Relaxed structures from a DFT study of Cu(cyclo[CCHCHCHCH]) adsorbed on Al-terminated θ-CuAl2(001)

They can include metastable forms and reference structures, such as a clean host or a free molecule. Learned potentials proposed many of the starting structures, and made any amorphous part.

A slab (Al64C5Cu25H4), relaxed in rev-vdW-DF2 with the first 48 atoms held:
98
Lattice="12.0884 0 0 0 12.0884 0 0 0 25" pbc="T T F"
Al 3.979 0.957 6
Al 10.023 0.957 6
Al 0.957 2.065 6
Al 7.001 2.065 6
Al 5.088 3.979 6
Al 11.132 3.979 6
Al 2.065 5.088 6
Al 8.11 5.088 6
Al 3.979 7.001 6
Al 10.023 7.001 6
Al 0.957 8.11 6
Al 7.001 8.11 6
Al 5.088 10.023 6
Al 11.132 10.023 6
Al 2.065 11.132 6
Al 8.11 11.132 6
Cu 0 0 7.218
Cu 6.044 0 7.218
Cu 3.022 3.022 7.218
Cu 9.066 3.022 7.218
Cu 0 6.044 7.218
Cu 6.044 6.044 7.218
Cu 3.022 9.066 7.218
Cu 9.066 9.066 7.218
Al 2.065 0.957 8.435
Al 8.11 0.957 8.435
Al 5.088 2.065 8.435
Al 11.132 2.065 8.435
Al 0.957 3.979 8.435
Al 7.001 3.979 8.435
Al 3.979 5.088 8.435
Al 10.023 5.088 8.435
Al 2.065 7.001 8.435
Al 8.11 7.001 8.435
Al 5.088 8.11 8.435
Al 11.132 8.11 8.435
Al 0.957 10.023 8.435
Al 7.001 10.023 8.435
Al 3.979 11.132 8.435
Al 10.023 11.132 8.435
Cu 0 0 9.653
Cu 6.044 0 9.653
Cu 3.022 3.022 9.653
Cu 9.066 3.022 9.653
Cu 0 6.044 9.653
Cu 6.044 6.044 9.653
Cu 3.022 9.066 9.653
Cu 9.066 9.066 9.653
Al 3.938 0.943 10.827
Al 10.003 0.95 10.806
Al 0.943 2.084 10.815
Al 6.974 2.093 10.802
Al 5.079 3.986 10.848
Al 11.138 3.981 10.839
Al 2.063 5.084 10.833
Al 8.11 5.088 10.824
Al 3.956 6.984 10.802
Al 9.983 6.971 10.773
Al 6.991 8.113 10.813
Al 5.102 10.005 10.804
Al 2.044 11.124 10.803
Al 8.101 11.148 10.811
Al 0.967 8.149 10.868
Al 11.155 10.002 10.873
Cu 6.013 0.002 12.115
Cu 3.022 3.036 12.145
Cu 9.074 3.029 12.11
Cu 6.028 6.036 12.125
Cu 0.011 6.103 12.071
Cu 3.031 9.077 12.099
Cu 9.057 9.081 12.127
Cu 12.058 12.074 12.136
Al 9.866 11.283 13.031
Al 2.045 0.991 13.129
Al 5.142 2.12 13.096
Al 11.178 2.119 13.073
Al 7.006 3.968 13.135
Al 3.862 5.208 13.089
Al 8.144 6.944 13.069
Al 5.108 8.12 13.096
Al 11.042 8.062 13.099
Al 6.949 9.997 13.108
Al 3.946 11.182 13.076
Al 8.025 1.026 13.152
Al 9.984 5.023 13.242
Al 0.998 3.965 13.266
Al 2.034 7.085 13.256
Al 1.27 10.371 13.351
Cu 11.997 5.866 14.445
C 0.678 9.126 14.793
C 11.425 8.731 15.16
H 10.566 9.408 15.176
C 1.532 8.102 15.313
H 2.618 8.195 15.401
C 11.483 7.513 15.945
C 0.748 7.133 16.049
H 10.644 7.065 16.475
H 1.148 6.356 16.7

A slab (Al64C5Cu25H4), relaxed in rev-vdW-DF2 with the first 48 atoms held:
98
Lattice="12.0884 0 0 0 12.0884 0 0 0 25" pbc="T T F"
Al 3.979 0.957 6
Al 10.023 0.957 6
Al 0.957 2.065 6
Al 7.001 2.065 6
Al 5.088 3.979 6
Al 11.132 3.979 6
Al 2.065 5.088 6
Al 8.11 5.088 6
Al 3.979 7.001 6
Al 10.023 7.001 6
Al 0.957 8.11 6
Al 7.001 8.11 6
Al 5.088 10.023 6
Al 11.132 10.023 6
Al 2.065 11.132 6
Al 8.11 11.132 6
Cu 0 0 7.218
Cu 6.044 0 7.218
Cu 3.022 3.022 7.218
Cu 9.066 3.022 7.218
Cu 0 6.044 7.218
Cu 6.044 6.044 7.218
Cu 3.022 9.066 7.218
Cu 9.066 9.066 7.218
Al 2.065 0.957 8.435
Al 8.11 0.957 8.435
Al 5.088 2.065 8.435
Al 11.132 2.065 8.435
Al 0.957 3.979 8.435
Al 7.001 3.979 8.435
Al 3.979 5.088 8.435
Al 10.023 5.088 8.435
Al 2.065 7.001 8.435
Al 8.11 7.001 8.435
Al 5.088 8.11 8.435
Al 11.132 8.11 8.435
Al 0.957 10.023 8.435
Al 7.001 10.023 8.435
Al 3.979 11.132 8.435
Al 10.023 11.132 8.435
Cu 0 0 9.653
Cu 6.044 0 9.653
Cu 3.022 3.022 9.653
Cu 9.066 3.022 9.653
Cu 0 6.044 9.653
Cu 6.044 6.044 9.653
Cu 3.022 9.066 9.653
Cu 9.066 9.066 9.653
Al 11.117 9.995 10.712
Al 3.974 0.956 10.826
Al 10.031 0.954 10.804
Al 0.977 2.034 10.826
Al 6.993 2.099 10.807
Al 11.172 3.942 10.796
Al 5.095 3.992 10.846
Al 2.078 5.112 10.821
Al 8.141 5.133 10.81
Al 3.952 7.011 10.807
Al 10.048 7.029 10.84
Al 0.963 8.045 10.769
Al 6.973 8.135 10.805
Al 5.067 10.024 10.807
Al 8.128 11.15 10.805
Al 2.091 11.169 10.862
Cu 6.092 0.037 12.091
Cu 9.092 3.035 12.104
Cu 3.066 3.067 12.123
Cu 12.082 6.019 12.122
Cu 6.023 6.058 12.122
Cu 2.923 9.145 12.187
Cu 9.069 9.07 12.156
Cu 0.06 12.009 12.19
Al 0.452 9.566 12.841
Al 9.882 11.275 13.003
Al 11.165 2.046 13.121
Al 5.154 2.11 13.118
Al 0.94 3.924 13.1
Al 6.998 3.97 13.109
Al 9.991 5.051 13.089
Al 3.881 5.231 13.092
Al 8.034 6.977 13.12
Al 5.038 8.129 13.125
Al 6.937 9.982 13.08
Al 2.112 1.129 13.213
Al 8.081 1.057 13.172
Al 2.033 7.07 13.249
Al 4.263 11.098 13.246
Al 10.61 7.631 13.51
Cu 2.024 10.959 13.937
C 11.978 8.455 14.712
C 1.031 7.657 15.182
C 0.156 9.78 15.216
H 11.549 10.62 15.176
H 0.964 6.572 15.322
C 1.391 9.792 15.945
C 1.89 8.48 15.954
H 2.791 8.147 16.468
H 1.775 10.628 16.53

A slab (Al64C5Cu25H4), relaxed in rev-vdW-DF2 with the first 48 atoms held:
98
Lattice="12.0884 0 0 0 12.0884 0 0 0 25" pbc="T T F"
Al 3.979 0.957 6
Al 10.023 0.957 6
Al 0.957 2.065 6
Al 7.001 2.065 6
Al 5.088 3.979 6
Al 11.132 3.979 6
Al 2.065 5.088 6
Al 8.11 5.088 6
Al 3.979 7.001 6
Al 10.023 7.001 6
Al 0.957 8.11 6
Al 7.001 8.11 6
Al 5.088 10.023 6
Al 11.132 10.023 6
Al 2.065 11.132 6
Al 8.11 11.132 6
Cu 0 0 7.218
Cu 6.044 0 7.218
Cu 3.022 3.022 7.218
Cu 9.066 3.022 7.218
Cu 0 6.044 7.218
Cu 6.044 6.044 7.218
Cu 3.022 9.066 7.218
Cu 9.066 9.066 7.218
Al 2.065 0.957 8.435
Al 8.11 0.957 8.435
Al 5.088 2.065 8.435
Al 11.132 2.065 8.435
Al 0.957 3.979 8.435
Al 7.001 3.979 8.435
Al 3.979 5.088 8.435
Al 10.023 5.088 8.435
Al 2.065 7.001 8.435
Al 8.11 7.001 8.435
Al 5.088 8.11 8.435
Al 11.132 8.11 8.435
Al 0.957 10.023 8.435
Al 7.001 10.023 8.435
Al 3.979 11.132 8.435
Al 10.023 11.132 8.435
Cu 0 0 9.653
Cu 6.044 0 9.653
Cu 3.022 3.022 9.653
Cu 9.066 3.022 9.653
Cu 0 6.044 9.653
Cu 6.044 6.044 9.653
Cu 3.022 9.066 9.653
Cu 9.066 9.066 9.653
Al 5.072 9.996 10.711
Al 3.987 0.955 10.803
Al 10.018 0.957 10.826
Al 7.021 2.036 10.825
Al 0.949 2.1 10.807
Al 5.127 3.945 10.797
Al 11.139 3.993 10.847
Al 2.098 5.134 10.81
Al 8.122 5.113 10.821
Al 4.004 7.03 10.841
Al 9.996 7.012 10.807
Al 7.007 8.046 10.77
Al 0.928 8.136 10.805
Al 11.111 10.025 10.807
Al 2.083 11.151 10.804
Al 8.135 11.171 10.862
Cu 0.049 0.038 12.091
Cu 3.048 3.038 12.104
Cu 9.11 3.07 12.123
Cu 6.038 6.023 12.124
Cu 12.067 6.059 12.122
Cu 3.025 9.071 12.156
Cu 8.967 9.149 12.187
Cu 6.104 12.013 12.188
Al 6.497 9.572 12.839
Al 3.835 11.278 13
Al 5.121 2.049 13.121
Al 11.198 2.111 13.118
Al 6.985 3.927 13.101
Al 0.954 3.971 13.109
Al 3.949 5.053 13.091
Al 9.922 5.237 13.091
Al 1.992 6.978 13.119
Al 11.081 8.13 13.126
Al 0.892 9.983 13.08
Al 2.035 1.061 13.173
Al 8.155 1.133 13.212
Al 10.306 11.102 13.245
Al 8.075 7.077 13.254
Al 4.567 7.634 13.512
Cu 8.068 10.964 13.938
C 5.929 8.469 14.713
C 7.075 7.681 15.189
C 6.188 9.799 15.209
H 5.488 10.634 15.163
H 7.015 6.596 15.335
C 7.423 9.823 15.939
C 7.929 8.514 15.957
H 8.831 8.189 16.474
H 7.799 10.664 16.522

A slab (Al64C5Cu25H4), relaxed in rev-vdW-DF2 with the first 48 atoms held:
98
Lattice="12.0884 0 0 0 12.0884 0 0 0 25" pbc="T T F"
Al 3.979 0.957 6
Al 10.023 0.957 6
Al 0.957 2.065 6
Al 7.001 2.065 6
Al 5.088 3.979 6
Al 11.132 3.979 6
Al 2.065 5.088 6
Al 8.11 5.088 6
Al 3.979 7.001 6
Al 10.023 7.001 6
Al 0.957 8.11 6
Al 7.001 8.11 6
Al 5.088 10.023 6
Al 11.132 10.023 6
Al 2.065 11.132 6
Al 8.11 11.132 6
Cu 0 0 7.218
Cu 6.044 0 7.218
Cu 3.022 3.022 7.218
Cu 9.066 3.022 7.218
Cu 0 6.044 7.218
Cu 6.044 6.044 7.218
Cu 3.022 9.066 7.218
Cu 9.066 9.066 7.218
Al 2.065 0.957 8.435
Al 8.11 0.957 8.435
Al 5.088 2.065 8.435
Al 11.132 2.065 8.435
Al 0.957 3.979 8.435
Al 7.001 3.979 8.435
Al 3.979 5.088 8.435
Al 10.023 5.088 8.435
Al 2.065 7.001 8.435
Al 8.11 7.001 8.435
Al 5.088 8.11 8.435
Al 11.132 8.11 8.435
Al 0.957 10.023 8.435
Al 7.001 10.023 8.435
Al 3.979 11.132 8.435
Al 10.023 11.132 8.435
Cu 0 0 9.653
Cu 6.044 0 9.653
Cu 3.022 3.022 9.653
Cu 9.066 3.022 9.653
Cu 0 6.044 9.653
Cu 6.044 6.044 9.653
Cu 3.022 9.066 9.653
Cu 9.066 9.066 9.653
Al 10.006 0.937 10.805
Al 0.964 2.057 10.827
Al 7.02 2.072 10.807
Al 11.155 3.943 10.793
Al 5.11 3.962 10.779
Al 2.08 5.081 10.816
Al 9.994 6.946 10.791
Al 3.954 6.989 10.817
Al 0.94 8.123 10.815
Al 6.96 8.144 10.756
Al 5.104 10.056 10.816
Al 2.078 11.148 10.809
Al 3.997 0.959 10.87
Al 8.068 5.054 10.928
Al 11.123 10.025 10.854
Al 8.105 11.13 10.851
Cu 9.052 9.021 12.026
Cu 3.066 2.991 12.142
Cu 0.017 6.031 12.115
Cu 5.987 6.051 12.097
Cu 3.024 9.067 12.119
Cu 12.046 12.058 12.143
Cu 6.071 0.043 12.175
Cu 9.056 3.034 12.159
Al 5.189 8.27 13.007
Al 2.075 0.895 13.119
Al 8.258 0.86 13.075
Al 11.164 2.079 13.097
Al 5.355 2.326 13.066
Al 0.953 3.923 13.098
Al 3.961 5.087 13.121
Al 10.068 5.12 13.081
Al 2.109 6.961 13.107
Al 7.981 7.019 13.066
Al 11.185 8.082 13.149
Al 0.934 9.983 13.1
Al 3.964 11.159 13.131
Al 7.12 10.126 13.337
Al 10.086 10.984 13.38
Al 7.171 4.227 13.512
Cu 9.152 8.85 14.414
C 8.148 5.387 14.886
H 10.08 4.297 15.339
C 9.548 5.255 15.282
C 7.761 6.681 15.364
H 6.738 7.063 15.369
C 9.959 6.42 15.981
C 8.876 7.323 16.029
H 10.939 6.581 16.428
H 8.802 8.18 16.705

A slab (Al64C5Cu25H4), relaxed in rev-vdW-DF2 with the first 48 atoms held:
98
Lattice="12.0884 0 0 0 12.0884 0 0 0 25" pbc="T T F"
Al 3.979 0.957 6
Al 10.023 0.957 6
Al 0.957 2.065 6
Al 7.001 2.065 6
Al 5.088 3.979 6
Al 11.132 3.979 6
Al 2.065 5.088 6
Al 8.11 5.088 6
Al 3.979 7.001 6
Al 10.023 7.001 6
Al 0.957 8.11 6
Al 7.001 8.11 6
Al 5.088 10.023 6
Al 11.132 10.023 6
Al 2.065 11.132 6
Al 8.11 11.132 6
Cu 0 0 7.218
Cu 6.044 0 7.218
Cu 3.022 3.022 7.218
Cu 9.066 3.022 7.218
Cu 0 6.044 7.218
Cu 6.044 6.044 7.218
Cu 3.022 9.066 7.218
Cu 9.066 9.066 7.218
Al 2.065 0.957 8.435
Al 8.11 0.957 8.435
Al 5.088 2.065 8.435
Al 11.132 2.065 8.435
Al 0.957 3.979 8.435
Al 7.001 3.979 8.435
Al 3.979 5.088 8.435
Al 10.023 5.088 8.435
Al 2.065 7.001 8.435
Al 8.11 7.001 8.435
Al 5.088 8.11 8.435
Al 11.132 8.11 8.435
Al 0.957 10.023 8.435
Al 7.001 10.023 8.435
Al 3.979 11.132 8.435
Al 10.023 11.132 8.435
Cu 0 0 9.653
Cu 6.044 0 9.653
Cu 3.022 3.022 9.653
Cu 9.066 3.022 9.653
Cu 0 6.044 9.653
Cu 6.044 6.044 9.653
Cu 3.022 9.066 9.653
Cu 9.066 9.066 9.653
Al 10.011 0.932 10.817
Al 0.991 2.082 10.816
Al 6.984 2.088 10.779
Al 11.167 3.937 10.755
Al 5.094 3.999 10.807
Al 3.96 6.984 10.806
Al 9.967 6.972 10.79
Al 6.966 8.133 10.793
Al 5.08 10.031 10.827
Al 11.145 10.007 10.815
Al 2.082 11.145 10.809
Al 8.104 11.146 10.816
Al 3.981 0.975 10.87
Al 8.076 5.046 10.928
Al 2.064 5.083 10.851
Al 0.959 8.101 10.854
Cu 12.044 6.029 12.025
Cu 0.002 0.002 12.119
Cu 6.013 0.045 12.142
Cu 9.073 2.965 12.096
Cu 2.993 9.024 12.143
Cu 9.054 9.084 12.115
Cu 3.067 3.05 12.175
Cu 6.057 6.035 12.16
Al 11.292 2.167 13.007
Al 2.093 0.944 13.132
Al 8.109 0.939 13.121
Al 5.35 2.335 13.066
Al 10.042 4.96 13.064
Al 3.883 5.237 13.076
Al 8.143 7.047 13.081
Al 5.102 8.143 13.098
Al 11.106 8.164 13.146
Al 0.918 10.002 13.1
Al 6.946 10.021 13.098
Al 3.917 11.143 13.12
Al 9.984 11.176 13.107
Al 1.061 4.098 13.338
Al 1.92 7.064 13.38
Al 7.252 4.152 13.514
Cu 11.874 6.132 14.414
C 8.415 5.13 14.887
C 8.287 6.531 15.283
H 7.329 7.064 15.341
H 10.089 3.717 15.365
C 9.708 4.74 15.363
C 10.354 5.853 16.027
C 9.454 6.939 15.982
H 9.617 7.918 16.43
H 11.211 5.775 16.704
